Relaxed structures: Fm-3m Pt(110) on I4/mmm Y2BiO2(103)

10 cells of Pt(110) on 3 of Y2BiO2(103), with [3-3-2] along [3-1-1]; the film is strained by −1.8% and −4.8% in the plane and +6.6% along its normal. The learned potential PET-MAD placed the film on the substrate, for up to three pairs of terminations. DFT then relaxed up to 6 Å on each side of the interface, with the rest of the substrate held and the rest of the film rigid, and the same atoms of each slab alone.

The interface (Bi12O24Pt90Y24), relaxed in r2SCAN+rVV10:
150
Lattice="1.9276 8.8509 0 -11.5655 0 0 0 0 38.4" pbc="T T F"
O -7.711 3.675 7.31
O -3.855 3.675 7.31
O 0 3.675 7.31
Y -9.641 4.497 8.001
Y -5.785 4.497 8.001
Y -1.93 4.497 8.001
Bi -7.725 7.44 8.118
Bi -3.87 7.44 8.118
Bi -0.015 7.44 8.118
Y -7.713 1.634 8.18
Y -3.857 1.634 8.18
Y -0.002 1.634 8.18
O -9.64 2.465 8.818
O -5.785 2.465 8.818
O -1.929 2.465 8.818
O -7.711 1.284 10.319
O -3.856 1.284 10.319
O -0.001 1.284 10.319
Bi -7.71 5.031 11.006
Bi -3.854 5.031 11.006
Bi 0.001 5.031 11.006
Y -9.641 8.012 11.017
Y -5.785 8.012 11.017
Y -1.93 8.012 11.017
Y -9.641 2.106 11.055
Y -5.786 2.106 11.055
Y -1.93 2.106 11.055
O -9.64 0.008 11.74
O -5.785 0.008 11.74
O -1.929 0.008 11.74
O -1.939 7.543 13.203
O -9.648 7.55 13.22
O -5.78 7.564 13.229
Y -9.655 5.438 13.948
Y -7.717 8.392 13.879
Y -3.845 8.386 13.903
Y -0.019 8.358 13.896
Bi -7.629 2.404 14.046
Bi -3.938 2.439 13.964
Bi 0.051 2.369 14.017
Y -1.965 5.43 13.955
Y -5.774 5.458 14.005
O -7.717 6.33 14.689
O -3.861 6.324 14.732
O -0.028 6.273 14.665
O -1.971 4.781 16.056
O -9.675 4.93 16.082
O -5.774 4.951 16.154
Y -1.927 2.652 16.8
Y -0.087 5.593 16.842
Y -7.751 5.712 16.844
Y -9.615 2.83 16.866
Y -3.823 5.594 16.937
Y -5.803 2.806 16.951
Bi -2.069 8.559 17.175
O -3.823 3.408 17.502
O -0.039 3.476 17.471
O -7.747 3.67 17.532
Bi -9.741 8.366 17.703
Bi -6.018 8.846 17.727
Pt -2.232 0.369 19.133
Pt -3.892 8.089 19.178
Pt -10.064 1.119 19.264
Pt -7.645 7.219 19.269
Pt -2.782 2.979 19.439
Pt -10.669 3.766 19.388
Pt -6.974 4.538 19.41
Pt 0.304 6.496 19.426
Pt -6.415 1.868 19.516
Pt -3.35 5.561 19.638
Pt -0.698 1.98 20.74
Pt -4.281 1.09 20.798
Pt -8.602 2.819 20.811
Pt -1.201 4.697 20.847
Pt -9.15 5.524 20.768
Pt -5.551 6.39 20.78
Pt -1.803 7.355 20.801
Pt -9.729 8.206 20.847
Pt -7.998 0.163 20.876
Pt -4.93 3.731 20.903
Pt -2.209 0.226 22.284
Pt -10.152 1.101 22.299
Pt -2.776 2.884 22.323
Pt -10.701 3.754 22.279
Pt -7.085 4.626 22.309
Pt 0.317 6.417 22.34
Pt -7.617 7.282 22.307
Pt -3.932 8.166 22.286
Pt -6.462 1.976 22.362
Pt -3.38 5.524 22.406
Pt -7.994 0.217 23.794
Pt -4.317 1.095 23.793
Pt -0.671 1.981 23.789
Pt -8.603 2.864 23.796
Pt -4.927 3.755 23.81
Pt -1.221 4.637 23.802
Pt -9.143 5.528 23.802
Pt -5.506 6.426 23.795
Pt -1.821 7.308 23.789
Pt -9.732 8.188 23.798
Pt -2.211 0.22 25.285
Pt -10.114 1.105 25.285
Pt -6.452 1.99 25.285
Pt -2.789 2.875 25.285
Pt -10.692 3.76 25.285
Pt -7.03 4.645 25.285
Pt -3.368 5.53 25.285
Pt 0.295 6.415 25.285
Pt -7.608 7.3 25.285
Pt -3.946 8.185 25.285
Pt -7.995 0.22 26.763
Pt -4.332 1.105 26.763
Pt -0.67 1.99 26.763
Pt -8.573 2.875 26.763
Pt -4.911 3.76 26.763
Pt -1.248 4.645 26.763
Pt -9.151 5.53 26.763
Pt -5.489 6.415 26.763
Pt -1.826 7.301 26.763
Pt -9.73 8.186 26.763
Pt -2.212 0.22 28.265
Pt -10.116 1.105 28.265
Pt -6.453 1.99 28.265
Pt -2.791 2.876 28.265
Pt -10.694 3.761 28.265
Pt -7.031 4.646 28.265
Pt -3.369 5.531 28.265
Pt 0.293 6.416 28.265
Pt -7.61 7.301 28.265
Pt -3.947 8.186 28.265
Pt -7.992 0.219 29.789
Pt -4.33 1.104 29.789
Pt -0.667 1.989 29.789
Pt -8.57 2.874 29.789
Pt -4.908 3.76 29.789
Pt -1.245 4.645 29.789
Pt -9.149 5.53 29.789
Pt -5.486 6.415 29.789
Pt -1.824 7.3 29.789
Pt -9.727 8.185 29.789
Pt -2.209 0.218 31.134
Pt -10.112 1.103 31.134
Pt -6.449 1.988 31.134
Pt -2.787 2.873 31.134
Pt -10.69 3.759 31.134
Pt -7.028 4.644 31.134
Pt -3.365 5.529 31.134
Pt 0.297 6.414 31.134
Pt -7.606 7.299 31.134
Pt -3.944 8.184 31.134

The strained slab of Fm-3m Pt(110) alone (Pt90), relaxed in r2SCAN+rVV10:
90
Lattice="1.9276 8.8509 0 -11.5655 0 0 0 0 25.6" pbc="T T F"
Pt -2.22 0.222 6.985
Pt -10.123 1.107 6.985
Pt -6.461 1.992 6.985
Pt -2.798 2.878 6.985
Pt -10.701 3.763 6.985
Pt -7.039 4.648 6.985
Pt -3.377 5.533 6.985
Pt 0.286 6.418 6.985
Pt -7.617 7.303 6.985
Pt -3.955 8.188 6.985
Pt -8.003 0.222 8.33
Pt -4.34 1.107 8.33
Pt -0.678 1.992 8.33
Pt -8.581 2.877 8.33
Pt -4.919 3.762 8.33
Pt -1.256 4.647 8.33
Pt -9.159 5.533 8.33
Pt -5.497 6.418 8.33
Pt -1.834 7.303 8.33
Pt -9.738 8.188 8.33
Pt -2.22 0.222 9.849
Pt -10.123 1.107 9.849
Pt -6.461 1.992 9.849
Pt -2.798 2.877 9.849
Pt -10.701 3.763 9.849
Pt -7.039 4.648 9.849
Pt -3.377 5.533 9.849
Pt 0.286 6.418 9.849
Pt -7.617 7.303 9.849
Pt -3.955 8.188 9.849
Pt -8.003 0.222 11.319
Pt -4.341 1.107 11.319
Pt -0.678 1.992 11.319
Pt -8.581 2.878 11.319
Pt -4.919 3.763 11.319
Pt -1.257 4.648 11.319
Pt -9.16 5.533 11.319
Pt -5.497 6.418 11.319
Pt -1.835 7.303 11.319
Pt -9.738 8.188 11.319
Pt -2.22 0.223 12.802
Pt -10.124 1.108 12.802
Pt -6.461 1.993 12.802
Pt -2.799 2.878 12.802
Pt -10.702 3.763 12.802
Pt -7.04 4.648 12.802
Pt -3.377 5.533 12.802
Pt 0.285 6.418 12.802
Pt -7.618 7.303 12.802
Pt -3.955 8.188 12.802
Pt -8.004 0.223 14.28
Pt -4.342 1.108 14.28
Pt -0.679 1.993 14.28
Pt -8.582 2.878 14.28
Pt -4.92 3.763 14.28
Pt -1.258 4.648 14.28
Pt -9.161 5.533 14.28
Pt -5.498 6.418 14.28
Pt -1.836 7.304 14.28
Pt -9.739 8.189 14.28
Pt -2.222 0.223 15.782
Pt -10.125 1.108 15.782
Pt -6.463 1.994 15.782
Pt -2.8 2.879 15.782
Pt -10.703 3.764 15.782
Pt -7.041 4.649 15.782
Pt -3.378 5.534 15.782
Pt 0.284 6.419 15.782
Pt -7.619 7.304 15.782
Pt -3.957 8.189 15.782
Pt -8.002 0.222 17.306
Pt -4.339 1.107 17.306
Pt -0.677 1.992 17.306
Pt -8.58 2.878 17.306
Pt -4.917 3.763 17.306
Pt -1.255 4.648 17.306
Pt -9.158 5.533 17.306
Pt -5.496 6.418 17.306
Pt -1.833 7.303 17.306
Pt -9.736 8.188 17.306
Pt -2.218 0.221 18.651
Pt -10.121 1.106 18.651
Pt -6.459 1.991 18.651
Pt -2.796 2.877 18.651
Pt -10.7 3.762 18.651
Pt -7.037 4.647 18.651
Pt -3.375 5.532 18.651
Pt 0.288 6.417 18.651
Pt -7.615 7.302 18.651
Pt -3.953 8.187 18.651
